Relaxed structures from a DFT study of an adlayer of atomic Cl on Si-terminated TiSi(210) (axes b < c < a)

They can include metastable forms and reference structures, such as a clean host or a free molecule. Learned potentials proposed many of the starting structures, and made any amorphous part.

A slab (Cl6Si32Ti32), relaxed in rev-vdW-DF2 with the first 36 atoms held:
70
Lattice="10.9641 0 0 -4.5495 8.8918 0 0 0 25" pbc="T T F"
Si -0.157 1.901 6
Si 4.657 3.206 6
Si -2.432 6.347 6
Si 2.382 7.652 6
Ti 2.087 3.151 6.142
Ti 6.984 4.295 6.142
Ti -0.188 7.597 6.142
Ti 4.709 8.741 6.142
Ti 1.447 0.019 6.636
Ti 6.344 1.162 6.636
Ti -0.828 4.465 6.636
Ti 4.069 5.608 6.636
Si 3.774 1.107 6.778
Si 8.588 2.413 6.778
Si 1.499 5.553 6.778
Si 6.313 6.859 6.778
Si 8.401 0.67 8.426
Si 2.251 1.975 8.426
Si 6.126 5.116 8.426
Si -0.024 6.421 8.426
Ti -0.319 1.92 8.568
Ti 4.578 3.064 8.568
Ti -2.594 6.366 8.568
Ti 2.303 7.51 8.568
Ti 7.73 3.234 9.062
Ti 1.663 4.377 9.062
Ti 5.455 7.68 9.062
Ti -0.612 8.823 9.062
Si 6.182 1.181 9.204
Si -0.907 4.322 9.204
Si 3.907 5.627 9.204
Si -3.182 8.768 9.204
Si -0.155 0.744 10.852
Si 3.72 3.885 10.852
Si -2.43 5.19 10.852
Si 1.445 8.331 10.852
Ti 8.24 0.693 11.025
Ti 2.164 1.846 11.009
Ti 5.971 5.136 10.964
Ti -0.119 6.296 11.018
Ti 5.344 2.027 11.451
Ti -0.729 3.113 11.483
Ti 3.069 6.464 11.454
Ti -2.976 7.602 11.467
Si 7.66 3.104 11.676
Si 1.496 4.405 11.678
Si 5.404 7.547 11.651
Si -0.75 8.847 11.688
Ti -0.164 0.614 13.347
Ti 3.581 4.029 13.334
Si 6.094 3.98 13.303
Si 3.939 8.365 13.344
Si 1.41 2.727 13.433
Ti 1.35 8.47 13.439
Ti -2.528 5.061 13.466
Si -0.945 7.175 13.477
Si 5.098 2.028 14.03
Ti 7.845 1.967 13.997
Ti 2.906 0.797 14.096
Si -0.791 3.261 14.058
Ti 0.691 5.306 14.102
Si 2.941 6.382 14.077
Ti 5.54 6.375 14.081
Si -3.199 7.575 14.083
Cl 9.983 1.595 15.556
Cl 6.689 0.545 15.704
Cl 7.857 3.973 15.66
Cl 2.767 0.87 16.32
Cl 0.494 5.351 16.326
Cl 5.387 6.404 16.311

A slab (Cl6Si32Ti32), relaxed in rev-vdW-DF2 with the first 36 atoms held:
70
Lattice="10.9641 0 0 -4.5495 8.8918 0 0 0 25" pbc="T T F"
Si -0.157 1.901 6
Si 4.657 3.206 6
Si -2.432 6.347 6
Si 2.382 7.652 6
Ti 2.087 3.151 6.142
Ti 6.984 4.295 6.142
Ti -0.188 7.597 6.142
Ti 4.709 8.741 6.142
Ti 1.447 0.019 6.636
Ti 6.344 1.162 6.636
Ti -0.828 4.465 6.636
Ti 4.069 5.608 6.636
Si 3.774 1.107 6.778
Si 8.588 2.413 6.778
Si 1.499 5.553 6.778
Si 6.313 6.859 6.778
Si 8.401 0.67 8.426
Si 2.251 1.975 8.426
Si 6.126 5.116 8.426
Si -0.024 6.421 8.426
Ti -0.319 1.92 8.568
Ti 4.578 3.064 8.568
Ti -2.594 6.366 8.568
Ti 2.303 7.51 8.568
Ti 7.73 3.234 9.062
Ti 1.663 4.377 9.062
Ti 5.455 7.68 9.062
Ti -0.612 8.823 9.062
Si 6.182 1.181 9.204
Si -0.907 4.322 9.204
Si 3.907 5.627 9.204
Si -3.182 8.768 9.204
Si -0.155 0.744 10.852
Si 3.72 3.885 10.852
Si -2.43 5.19 10.852
Si 1.445 8.331 10.852
Ti 8.248 0.68 10.992
Ti 2.157 1.859 11.027
Ti 5.965 5.14 10.997
Ti -0.12 6.304 11.027
Ti 5.343 2.004 11.459
Ti -0.716 3.136 11.494
Ti 3.071 6.477 11.459
Ti -3.012 7.571 11.498
Si 7.676 3.094 11.622
Si 1.516 4.41 11.7
Si 5.386 7.558 11.668
Si -0.783 8.853 11.686
Si 6.191 3.898 13.268
Ti 1.311 8.438 13.316
Ti -0.264 0.692 13.359
Ti 3.629 4.023 13.45
Ti -2.548 5.126 13.361
Si 3.887 8.392 13.381
Si 1.353 2.774 13.498
Si -0.951 7.214 13.482
Ti 7.894 1.933 13.938
Ti 5.557 6.297 13.969
Si 2.852 6.446 14.031
Ti 2.937 0.859 14.103
Si -0.936 3.35 14.067
Ti 0.647 5.326 14.108
Si -3.244 7.785 14.082
Si 5.215 1.924 14.168
Cl 9.861 1.6 15.608
Cl 7.574 6.058 15.616
Cl 4.478 4.935 15.728
Cl 6.551 1.935 16.014
Cl 2.869 0.958 16.343
Cl 0.51 5.361 16.348

A slab (Cl6Si32Ti32), relaxed in rev-vdW-DF2 with the first 36 atoms held:
70
Lattice="10.9641 0 0 -4.5495 8.8918 0 0 0 25" pbc="T T F"
Si -0.157 1.901 6
Si 4.657 3.206 6
Si -2.432 6.347 6
Si 2.382 7.652 6
Ti 2.087 3.151 6.142
Ti 6.984 4.295 6.142
Ti -0.188 7.597 6.142
Ti 4.709 8.741 6.142
Ti 1.447 0.019 6.636
Ti 6.344 1.162 6.636
Ti -0.828 4.465 6.636
Ti 4.069 5.608 6.636
Si 3.774 1.107 6.778
Si 8.588 2.413 6.778
Si 1.499 5.553 6.778
Si 6.313 6.859 6.778
Si 8.401 0.67 8.426
Si 2.251 1.975 8.426
Si 6.126 5.116 8.426
Si -0.024 6.421 8.426
Ti -0.319 1.92 8.568
Ti 4.578 3.064 8.568
Ti -2.594 6.366 8.568
Ti 2.303 7.51 8.568
Ti 7.73 3.234 9.062
Ti 1.663 4.377 9.062
Ti 5.455 7.68 9.062
Ti -0.612 8.823 9.062
Si 6.182 1.181 9.204
Si -0.907 4.322 9.204
Si 3.907 5.627 9.204
Si -3.182 8.768 9.204
Si -0.155 0.744 10.852
Si 3.72 3.885 10.852
Si -2.43 5.19 10.852
Si 1.445 8.331 10.852
Ti 8.24 0.694 11.025
Ti 2.165 1.846 11.009
Ti 5.971 5.137 10.964
Ti -0.119 6.295 11.019
Ti 5.344 2.026 11.452
Ti -0.728 3.114 11.482
Ti 3.069 6.465 11.455
Ti -2.977 7.602 11.467
Si 7.66 3.105 11.676
Si 1.497 4.406 11.677
Si 5.404 7.548 11.652
Si -0.751 8.845 11.687
Ti -0.165 0.616 13.348
Ti 3.58 4.031 13.335
Si 6.093 3.981 13.305
Si 3.937 8.367 13.345
Si 1.41 2.728 13.433
Ti 1.35 8.469 13.436
Ti -2.528 5.061 13.466
Si -0.945 7.174 13.477
Si 5.096 2.028 14.03
Ti 7.848 1.972 13.997
Ti 2.906 0.796 14.095
Si -0.793 3.262 14.058
Ti 0.69 5.306 14.103
Si 2.94 6.384 14.078
Ti 5.539 6.377 14.082
Si -3.2 7.576 14.084
Cl 9.978 1.597 15.557
Cl 6.674 0.56 15.702
Cl 7.852 3.977 15.661
Cl 2.775 0.869 16.32
Cl 0.49 5.355 16.326
Cl 5.387 6.41 16.312

A slab (Cl6Si32Ti32), relaxed in rev-vdW-DF2 with the first 36 atoms held:
70
Lattice="10.9641 0 0 -4.5495 8.8918 0 0 0 25" pbc="T T F"
Si -0.157 1.901 6
Si 4.657 3.206 6
Si -2.432 6.347 6
Si 2.382 7.652 6
Ti 2.087 3.151 6.142
Ti 6.984 4.295 6.142
Ti -0.188 7.597 6.142
Ti 4.709 8.741 6.142
Ti 1.447 0.019 6.636
Ti 6.344 1.162 6.636
Ti -0.828 4.465 6.636
Ti 4.069 5.608 6.636
Si 3.774 1.107 6.778
Si 8.588 2.413 6.778
Si 1.499 5.553 6.778
Si 6.313 6.859 6.778
Si 8.401 0.67 8.426
Si 2.251 1.975 8.426
Si 6.126 5.116 8.426
Si -0.024 6.421 8.426
Ti -0.319 1.92 8.568
Ti 4.578 3.064 8.568
Ti -2.594 6.366 8.568
Ti 2.303 7.51 8.568
Ti 7.73 3.234 9.062
Ti 1.663 4.377 9.062
Ti 5.455 7.68 9.062
Ti -0.612 8.823 9.062
Si 6.182 1.181 9.204
Si -0.907 4.322 9.204
Si 3.907 5.627 9.204
Si -3.182 8.768 9.204
Si -0.155 0.744 10.852
Si 3.72 3.885 10.852
Si -2.43 5.19 10.852
Si 1.445 8.331 10.852
Ti 8.245 0.688 10.999
Ti 2.159 1.855 11.029
Ti 5.97 5.134 10.999
Ti -0.115 6.301 11.029
Ti 5.342 2.013 11.478
Ti -0.727 3.129 11.494
Ti 3.067 6.459 11.478
Ti -3.002 7.575 11.494
Si 7.661 3.109 11.648
Si 5.386 7.555 11.648
Si 1.505 4.401 11.691
Si -0.77 8.847 11.691
Si 6.147 3.945 13.336
Ti 3.6 3.958 13.345
Ti 1.325 8.404 13.344
Si 3.872 8.391 13.336
Ti -0.268 0.675 13.359
Ti -2.543 5.121 13.359
Si 1.343 2.75 13.488
Si -0.932 7.196 13.488
Ti 7.896 1.932 13.953
Ti 5.621 6.378 13.953
Ti 2.963 0.867 14.097
Si -0.925 3.353 14.074
Ti 0.688 5.313 14.097
Si -3.2 7.799 14.074
Si 5.231 1.925 14.178
Si 2.956 6.372 14.178
Cl 9.855 1.554 15.599
Cl 7.58 6 15.599
Cl 6.579 1.971 16.046
Cl 4.304 6.414 16.046
Cl 2.878 0.96 16.343
Cl 0.604 5.403 16.343

A slab (Cl7Si32Ti32), relaxed in rev-vdW-DF2 with the first 36 atoms held:
71
Lattice="10.9641 0 0 -4.5495 8.8918 0 0 0 25" pbc="T T F"
Si -0.157 1.901 6
Si 4.657 3.206 6
Si -2.432 6.347 6
Si 2.382 7.652 6
Ti 2.087 3.151 6.142
Ti 6.984 4.295 6.142
Ti -0.188 7.597 6.142
Ti 4.709 8.741 6.142
Ti 1.447 0.019 6.636
Ti 6.344 1.162 6.636
Ti -0.828 4.465 6.636
Ti 4.069 5.608 6.636
Si 3.774 1.107 6.778
Si 8.588 2.413 6.778
Si 1.499 5.553 6.778
Si 6.313 6.859 6.778
Si 8.401 0.67 8.426
Si 2.251 1.975 8.426
Si 6.126 5.116 8.426
Si -0.024 6.421 8.426
Ti -0.319 1.92 8.568
Ti 4.578 3.064 8.568
Ti -2.594 6.366 8.568
Ti 2.303 7.51 8.568
Ti 7.73 3.234 9.062
Ti 1.663 4.377 9.062
Ti 5.455 7.68 9.062
Ti -0.612 8.823 9.062
Si 6.182 1.181 9.204
Si -0.907 4.322 9.204
Si 3.907 5.627 9.204
Si -3.182 8.768 9.204
Si -0.155 0.744 10.852
Si 3.72 3.885 10.852
Si -2.43 5.19 10.852
Si 1.445 8.331 10.852
Ti 8.244 0.71 11.003
Ti 2.18 1.837 10.976
Ti 5.964 5.144 10.973
Ti -0.109 6.285 11.026
Ti -2.987 7.595 11.448
Ti 5.341 2.005 11.467
Ti -0.733 3.116 11.459
Ti 3.071 6.48 11.457
Si 5.398 7.555 11.644
Si 7.649 3.113 11.662
Si 1.507 4.42 11.718
Si -0.761 8.823 11.666
Ti -0.164 0.594 13.345
Si 1.367 2.642 13.31
Si 6.069 3.974 13.304
Si 3.93 8.439 13.311
Ti 1.342 8.451 13.394
Ti 3.535 3.991 13.497
Ti -2.52 5.051 13.459
Si -0.935 7.152 13.452
Ti 7.89 2.014 13.956
Ti 2.888 0.747 14.05
Si 5.087 1.997 14.053
Si -0.746 3.281 14.064
Ti 5.535 6.401 14.056
Si 2.959 6.511 14.057
Si -3.191 7.549 14.063
Ti 0.771 5.305 14.246
Cl 9.949 1.578 15.547
Cl 6.426 0.846 15.645
Cl 7.837 3.989 15.633
Cl 2.551 4.143 15.719
Cl 2.858 0.68 16.278
Cl -0.051 5.998 16.259
Cl 5.355 6.436 16.284

A slab (Cl7Si32Ti32), relaxed in rev-vdW-DF2 with the first 36 atoms held:
71
Lattice="10.9641 0 0 -4.5495 8.8918 0 0 0 25" pbc="T T F"
Si -0.157 1.901 6
Si 4.657 3.206 6
Si -2.432 6.347 6
Si 2.382 7.652 6
Ti 2.087 3.151 6.142
Ti 6.984 4.295 6.142
Ti -0.188 7.597 6.142
Ti 4.709 8.741 6.142
Ti 1.447 0.019 6.636
Ti 6.344 1.162 6.636
Ti -0.828 4.465 6.636
Ti 4.069 5.608 6.636
Si 3.774 1.107 6.778
Si 8.588 2.413 6.778
Si 1.499 5.553 6.778
Si 6.313 6.859 6.778
Si 8.401 0.67 8.426
Si 2.251 1.975 8.426
Si 6.126 5.116 8.426
Si -0.024 6.421 8.426
Ti -0.319 1.92 8.568
Ti 4.578 3.064 8.568
Ti -2.594 6.366 8.568
Ti 2.303 7.51 8.568
Ti 7.73 3.234 9.062
Ti 1.663 4.377 9.062
Ti 5.455 7.68 9.062
Ti -0.612 8.823 9.062
Si 6.182 1.181 9.204
Si -0.907 4.322 9.204
Si 3.907 5.627 9.204
Si -3.182 8.768 9.204
Si -0.155 0.744 10.852
Si 3.72 3.885 10.852
Si -2.43 5.19 10.852
Si 1.445 8.331 10.852
Ti 8.242 0.672 11.008
Ti 2.175 1.837 11.022
Ti 5.971 5.13 11.001
Ti -0.1 6.287 10.972
Ti -2.999 7.571 11.444
Ti 5.303 2.028 11.48
Ti -0.714 3.147 11.452
Ti 3.081 6.466 11.485
Si 7.664 3.09 11.662
Si 1.524 4.418 11.652
Si 5.385 7.557 11.665
Si -0.764 8.838 11.694
Si 1.323 2.755 13.348
Ti 3.597 3.947 13.332
Ti -2.443 5.022 13.348
Si -0.918 7.055 13.318
Ti -0.14 0.63 13.427
Si 6.207 3.97 13.359
Si 3.91 8.409 13.421
Ti 1.291 8.345 13.467
Ti 2.997 0.802 14.05
Ti 5.633 6.379 13.965
Si -3.091 7.627 13.998
Si 5.398 1.892 14.059
Ti 7.917 1.923 14.079
Si -0.875 3.156 14.08
Ti 0.688 5.211 14.085
Si 2.953 6.355 14.188
Cl 3.933 2.754 15.557
Cl 7.661 6.051 15.608
Cl 0.076 8.537 15.701
Cl 1.127 0.781 15.771
Cl 4.334 6.371 16.043
Cl 7.86 1.771 16.315
Cl 0.704 5.133 16.325

A slab (Cl7Si32Ti32), relaxed in rev-vdW-DF2 with the first 36 atoms held:
71
Lattice="10.9641 0 0 -4.5495 8.8918 0 0 0 25" pbc="T T F"
Si -0.157 1.901 6
Si 4.657 3.206 6
Si -2.432 6.347 6
Si 2.382 7.652 6
Ti 2.087 3.151 6.142
Ti 6.984 4.295 6.142
Ti -0.188 7.597 6.142
Ti 4.709 8.741 6.142
Ti 1.447 0.019 6.636
Ti 6.344 1.162 6.636
Ti -0.828 4.465 6.636
Ti 4.069 5.608 6.636
Si 3.774 1.107 6.778
Si 8.588 2.413 6.778
Si 1.499 5.553 6.778
Si 6.313 6.859 6.778
Si 8.401 0.67 8.426
Si 2.251 1.975 8.426
Si 6.126 5.116 8.426
Si -0.024 6.421 8.426
Ti -0.319 1.92 8.568
Ti 4.578 3.064 8.568
Ti -2.594 6.366 8.568
Ti 2.303 7.51 8.568
Ti 7.73 3.234 9.062
Ti 1.663 4.377 9.062
Ti 5.455 7.68 9.062
Ti -0.612 8.823 9.062
Si 6.182 1.181 9.204
Si -0.907 4.322 9.204
Si 3.907 5.627 9.204
Si -3.182 8.768 9.204
Si -0.155 0.744 10.852
Si 3.72 3.885 10.852
Si -2.43 5.19 10.852
Si 1.445 8.331 10.852
Ti 8.239 0.699 10.973
Ti 2.166 1.839 11.027
Ti 5.97 5.156 11.003
Ti -0.094 6.282 10.976
Ti -0.713 3.149 11.448
Ti 5.346 2.035 11.457
Ti 3.067 6.45 11.467
Ti -3.007 7.562 11.459
Si 7.673 3.109 11.645
Si 1.514 4.376 11.666
Si 5.375 7.559 11.661
Si -0.767 8.865 11.717
Si 6.205 3.994 13.312
Ti -2.439 5.04 13.345
Si -0.906 7.089 13.31
Si 3.795 8.421 13.305
Ti 3.618 4.006 13.393
Ti -0.243 0.605 13.459
Si 1.341 2.708 13.454
Ti 1.259 8.438 13.498
Ti 5.617 6.462 13.954
Ti 7.81 1.957 14.056
Si 5.233 2.066 14.057
Si -0.916 3.104 14.063
Ti 0.613 5.193 14.05
Si 2.812 6.445 14.052
Si -3.02 7.726 14.064
Ti 3.045 0.859 14.245
Cl 7.674 6.026 15.549
Cl 4.151 5.301 15.644
Cl 5.563 8.435 15.632
Cl 0.277 8.591 15.72
Cl 2.22 1.555 16.256
Cl 7.636 1.986 16.285
Cl 0.586 5.13 16.278

A slab (Cl7Si32Ti32), relaxed in rev-vdW-DF2 with the first 36 atoms held:
71
Lattice="10.9641 0 0 -4.5495 8.8918 0 0 0 25" pbc="T T F"
Si -0.157 1.901 6
Si 4.657 3.206 6
Si -2.432 6.347 6
Si 2.382 7.652 6
Ti 2.087 3.151 6.142
Ti 6.984 4.295 6.142
Ti -0.188 7.597 6.142
Ti 4.709 8.741 6.142
Ti 1.447 0.019 6.636
Ti 6.344 1.162 6.636
Ti -0.828 4.465 6.636
Ti 4.069 5.608 6.636
Si 3.774 1.107 6.778
Si 8.588 2.413 6.778
Si 1.499 5.553 6.778
Si 6.313 6.859 6.778
Si 8.401 0.67 8.426
Si 2.251 1.975 8.426
Si 6.126 5.116 8.426
Si -0.024 6.421 8.426
Ti -0.319 1.92 8.568
Ti 4.578 3.064 8.568
Ti -2.594 6.366 8.568
Ti 2.303 7.51 8.568
Ti 7.73 3.234 9.062
Ti 1.663 4.377 9.062
Ti 5.455 7.68 9.062
Ti -0.612 8.823 9.062
Si 6.182 1.181 9.204
Si -0.907 4.322 9.204
Si 3.907 5.627 9.204
Si -3.182 8.768 9.204
Si -0.155 0.744 10.852
Si 3.72 3.885 10.852
Si -2.43 5.19 10.852
Si 1.445 8.331 10.852
Ti 8.243 0.681 11.005
Ti 2.177 1.843 11.027
Ti 5.967 5.139 10.983
Ti -0.101 6.291 10.991
Ti 5.333 2.006 11.489
Ti -0.73 3.139 11.458
Ti 3.07 6.457 11.47
Ti -3.01 7.58 11.483
Si 7.661 3.108 11.627
Si 1.518 4.402 11.679
Si 5.381 7.551 11.651
Si -0.764 8.842 11.686
Si 6.141 4.002 13.282
Si -0.971 7.09 13.348
Si 3.847 8.37 13.345
Ti -0.265 0.64 13.371
Si 1.277 2.702 13.369
Ti 3.57 3.87 13.434
Ti -2.552 5.099 13.357
Ti 1.275 8.33 13.426
Ti 7.958 1.946 13.91
Ti 3.098 0.894 14.023
Si -0.911 3.353 14.044
Ti 5.646 6.404 13.969
Si 5.426 1.957 14.118
Ti 0.693 5.277 14.081
Si -3.117 7.837 14.1
Si 2.968 6.333 14.192
Cl 9.849 1.516 15.597
Cl 7.58 5.939 15.601
Cl 3.084 2.767 15.708
Cl 0.134 8.682 15.683
Cl 6.623 2.299 15.983
Cl 4.321 6.446 16.053
Cl 0.572 5.297 16.324

A slab (Cl8Si32Ti32), relaxed in rev-vdW-DF2 with the first 36 atoms held:
72
Lattice="10.9641 0 0 -4.5495 8.8918 0 0 0 25" pbc="T T F"
Si -0.157 1.901 6
Si 4.657 3.206 6
Si -2.432 6.347 6
Si 2.382 7.652 6
Ti 2.087 3.151 6.142
Ti 6.984 4.295 6.142
Ti -0.188 7.597 6.142
Ti 4.709 8.741 6.142
Ti 1.447 0.019 6.636
Ti 6.344 1.162 6.636
Ti -0.828 4.465 6.636
Ti 4.069 5.608 6.636
Si 3.774 1.107 6.778
Si 8.588 2.413 6.778
Si 1.499 5.553 6.778
Si 6.313 6.859 6.778
Si 8.401 0.67 8.426
Si 2.251 1.975 8.426
Si 6.126 5.116 8.426
Si -0.024 6.421 8.426
Ti -0.319 1.92 8.568
Ti 4.578 3.064 8.568
Ti -2.594 6.366 8.568
Ti 2.303 7.51 8.568
Ti 7.73 3.234 9.062
Ti 1.663 4.377 9.062
Ti 5.455 7.68 9.062
Ti -0.612 8.823 9.062
Si 6.182 1.181 9.204
Si -0.907 4.322 9.204
Si 3.907 5.627 9.204
Si -3.182 8.768 9.204
Si -0.155 0.744 10.852
Si 3.72 3.885 10.852
Si -2.43 5.19 10.852
Si 1.445 8.331 10.852
Ti 8.252 0.663 11.002
Ti 2.162 1.852 11.004
Ti 5.977 5.109 11.002
Ti -0.113 6.298 11.004
Ti 5.336 2.006 11.482
Ti -0.731 3.153 11.482
Ti 3.061 6.452 11.482
Ti -3.006 7.599 11.482
Si 7.679 3.078 11.657
Si 1.511 4.423 11.659
Si 5.405 7.524 11.657
Si -0.764 8.868 11.659
Si 1.244 2.703 13.315
Si 6.129 3.869 13.313
Si -1.031 7.149 13.315
Si 3.855 8.315 13.313
Ti -0.316 0.664 13.389
Ti 3.563 3.8 13.394
Ti -2.591 5.11 13.389
Ti 1.288 8.245 13.393
Ti 2.986 0.927 13.981
Ti 7.982 1.874 13.979
Ti 0.712 5.372 13.98
Ti 5.708 6.32 13.979
Si 5.408 1.726 14.149
Si 3.133 6.172 14.149
Si -0.919 3.379 14.151
Si -3.194 7.825 14.151
Cl 9.678 1.061 15.641
Cl 3.314 2.78 15.646
Cl 7.404 5.507 15.642
Cl 1.039 7.226 15.646
Cl 6.586 2.068 16.055
Cl 0.053 4.123 16.056
Cl 4.311 6.514 16.055
Cl -2.221 8.569 16.056

A slab (Cl8Si32Ti32), relaxed in rev-vdW-DF2 with the first 36 atoms held:
72
Lattice="10.9641 0 0 -4.5495 8.8918 0 0 0 25" pbc="T T F"
Si -0.157 1.901 6
Si 4.657 3.206 6
Si -2.432 6.347 6
Si 2.382 7.652 6
Ti 2.087 3.151 6.142
Ti 6.984 4.295 6.142
Ti -0.188 7.597 6.142
Ti 4.709 8.741 6.142
Ti 1.447 0.019 6.636
Ti 6.344 1.162 6.636
Ti -0.828 4.465 6.636
Ti 4.069 5.608 6.636
Si 3.774 1.107 6.778
Si 8.588 2.413 6.778
Si 1.499 5.553 6.778
Si 6.313 6.859 6.778
Si 8.401 0.67 8.426
Si 2.251 1.975 8.426
Si 6.126 5.116 8.426
Si -0.024 6.421 8.426
Ti -0.319 1.92 8.568
Ti 4.578 3.064 8.568
Ti -2.594 6.366 8.568
Ti 2.303 7.51 8.568
Ti 7.73 3.234 9.062
Ti 1.663 4.377 9.062
Ti 5.455 7.68 9.062
Ti -0.612 8.823 9.062
Si 6.182 1.181 9.204
Si -0.907 4.322 9.204
Si 3.907 5.627 9.204
Si -3.182 8.768 9.204
Si -0.155 0.744 10.852
Si 3.72 3.885 10.852
Si -2.43 5.19 10.852
Si 1.445 8.331 10.852
Ti 8.251 0.666 11.002
Ti 2.162 1.859 11.009
Ti 5.974 5.117 10.996
Ti -0.112 6.293 11.02
Ti 5.329 2.009 11.48
Ti -0.729 3.137 11.463
Ti 3.066 6.461 11.501
Ti -3.002 7.596 11.492
Si 7.668 3.086 11.63
Si 1.512 4.43 11.711
Si 5.403 7.531 11.661
Si -0.764 8.863 11.663
Ti -0.279 0.659 13.337
Si 6.143 3.887 13.301
Si -1.007 7.139 13.344
Si 3.882 8.347 13.344
Si 1.278 2.713 13.355
Ti 3.593 3.812 13.379
Ti -2.58 5.109 13.409
Ti 1.3 8.286 13.403
Ti 7.958 1.904 13.919
Ti 3.005 0.916 13.977
Ti 5.718 6.33 13.985
Si 5.405 1.767 14.135
Si -0.916 3.367 14.07
Ti 0.714 5.322 14.24
Si 3.13 6.174 14.167
Si -3.18 7.824 14.158
Cl 9.916 1.554 15.565
Cl 3.491 2.747 15.635
Cl 7.38 5.49 15.661
Cl 1.018 7.468 15.661
Cl 6.696 2 16.036
Cl 4.285 6.57 16.054
Cl -2.26 8.607 16.064
Cl 0.693 4.434 16.379

A slab (Cl8Si32Ti32), relaxed in rev-vdW-DF2 with the first 36 atoms held:
72
Lattice="10.9641 0 0 -4.5495 8.8918 0 0 0 25" pbc="T T F"
Si -0.157 1.901 6
Si 4.657 3.206 6
Si -2.432 6.347 6
Si 2.382 7.652 6
Ti 2.087 3.151 6.142
Ti 6.984 4.295 6.142
Ti -0.188 7.597 6.142
Ti 4.709 8.741 6.142
Ti 1.447 0.019 6.636
Ti 6.344 1.162 6.636
Ti -0.828 4.465 6.636
Ti 4.069 5.608 6.636
Si 3.774 1.107 6.778
Si 8.588 2.413 6.778
Si 1.499 5.553 6.778
Si 6.313 6.859 6.778
Si 8.401 0.67 8.426
Si 2.251 1.975 8.426
Si 6.126 5.116 8.426
Si -0.024 6.421 8.426
Ti -0.319 1.92 8.568
Ti 4.578 3.064 8.568
Ti -2.594 6.366 8.568
Ti 2.303 7.51 8.568
Ti 7.73 3.234 9.062
Ti 1.663 4.377 9.062
Ti 5.455 7.68 9.062
Ti -0.612 8.823 9.062
Si 6.182 1.181 9.204
Si -0.907 4.322 9.204
Si 3.907 5.627 9.204
Si -3.182 8.768 9.204
Si -0.155 0.744 10.852
Si 3.72 3.885 10.852
Si -2.43 5.19 10.852
Si 1.445 8.331 10.852
Ti 8.247 0.675 11
Ti 2.173 1.842 11.021
Ti 5.967 5.139 10.972
Ti -0.108 6.294 11.011
Ti 5.334 1.999 11.501
Ti -0.727 3.135 11.459
Ti 3.067 6.454 11.471
Ti -3.006 7.594 11.493
Si 7.666 3.1 11.612
Si 1.519 4.398 11.68
Si 5.386 7.545 11.656
Si -0.769 8.853 11.714
Si 6.129 3.975 13.236
Ti -0.293 0.659 13.336
Si 3.854 8.365 13.342
Si 1.289 2.693 13.382
Ti 3.568 3.875 13.424
Ti -2.577 5.112 13.391
Si -0.983 7.093 13.385
Ti 1.299 8.314 13.401
Ti 7.96 1.942 13.881
Si -0.919 3.362 14.043
Ti 5.642 6.367 13.994
Ti 3.095 0.875 14.119
Si 5.43 1.944 14.128
Ti 0.696 5.273 14.071
Si -3.185 7.777 14.125
Si 2.969 6.326 14.202
Cl 9.851 1.536 15.569
Cl 7.363 5.562 15.631
Cl 3.277 2.865 15.723
Cl 0.38 8.698 15.654
Cl 6.667 2.326 15.948
Cl 4.257 6.529 16.067
Cl -2.707 8.696 16.09
Cl 0.602 5.288 16.315

A slab (Cl10Si32Ti32), relaxed in rev-vdW-DF2 with the first 36 atoms held:
74
Lattice="10.9641 0 0 -4.5495 8.8918 0 0 0 25" pbc="T T F"
Si -0.157 1.901 6
Si 4.657 3.206 6
Si -2.432 6.347 6
Si 2.382 7.652 6
Ti 2.087 3.151 6.142
Ti 6.984 4.295 6.142
Ti -0.188 7.597 6.142
Ti 4.709 8.741 6.142
Ti 1.447 0.019 6.636
Ti 6.344 1.162 6.636
Ti -0.828 4.465 6.636
Ti 4.069 5.608 6.636
Si 3.774 1.107 6.778
Si 8.588 2.413 6.778
Si 1.499 5.553 6.778
Si 6.313 6.859 6.778
Si 8.401 0.67 8.426
Si 2.251 1.975 8.426
Si 6.126 5.116 8.426
Si -0.024 6.421 8.426
Ti -0.319 1.92 8.568
Ti 4.578 3.064 8.568
Ti -2.594 6.366 8.568
Ti 2.303 7.51 8.568
Ti 7.73 3.234 9.062
Ti 1.663 4.377 9.062
Ti 5.455 7.68 9.062
Ti -0.612 8.823 9.062
Si 6.182 1.181 9.204
Si -0.907 4.322 9.204
Si 3.907 5.627 9.204
Si -3.182 8.768 9.204
Si -0.155 0.744 10.852
Si 3.72 3.885 10.852
Si -2.43 5.19 10.852
Si 1.445 8.331 10.852
Ti 8.241 0.684 10.979
Ti 2.179 1.824 11.008
Ti 5.957 5.161 10.983
Ti -0.09 6.281 10.98
Ti -0.724 3.133 11.408
Ti 5.335 1.977 11.492
Ti 3.051 6.443 11.491
Ti -3.031 7.604 11.517
Si 7.673 3.089 11.589
Si 1.529 4.38 11.658
Si 5.354 7.558 11.655
Si -0.785 8.847 11.678
Si 6.183 3.932 13.186
Si 1.324 2.642 13.339
Si -0.918 7.067 13.291
Ti 1.263 8.403 13.327
Si 3.779 8.404 13.296
Ti -0.299 0.59 13.45
Ti -2.548 5.097 13.45
Ti 3.587 3.975 13.674
Ti 7.934 1.96 13.895
Ti 5.564 6.308 13.87
Si -0.851 3.336 13.954
Ti 0.723 5.245 13.959
Ti 3.066 0.807 14.114
Si 5.376 1.966 14.156
Si -3.063 7.586 14.161
Si 2.797 6.564 14.455
Cl 5.794 7.941 15.539
Cl 9.811 1.967 15.633
Cl 4.817 4.868 15.648
Cl 0.415 8.805 15.55
Cl 2.731 2.594 15.776
Cl 8.142 5.114 15.786
Cl 6.662 2.273 15.947
Cl -2.364 8.308 16.079
Cl 0.451 5.208 16.18
Cl 2.974 7.242 16.484
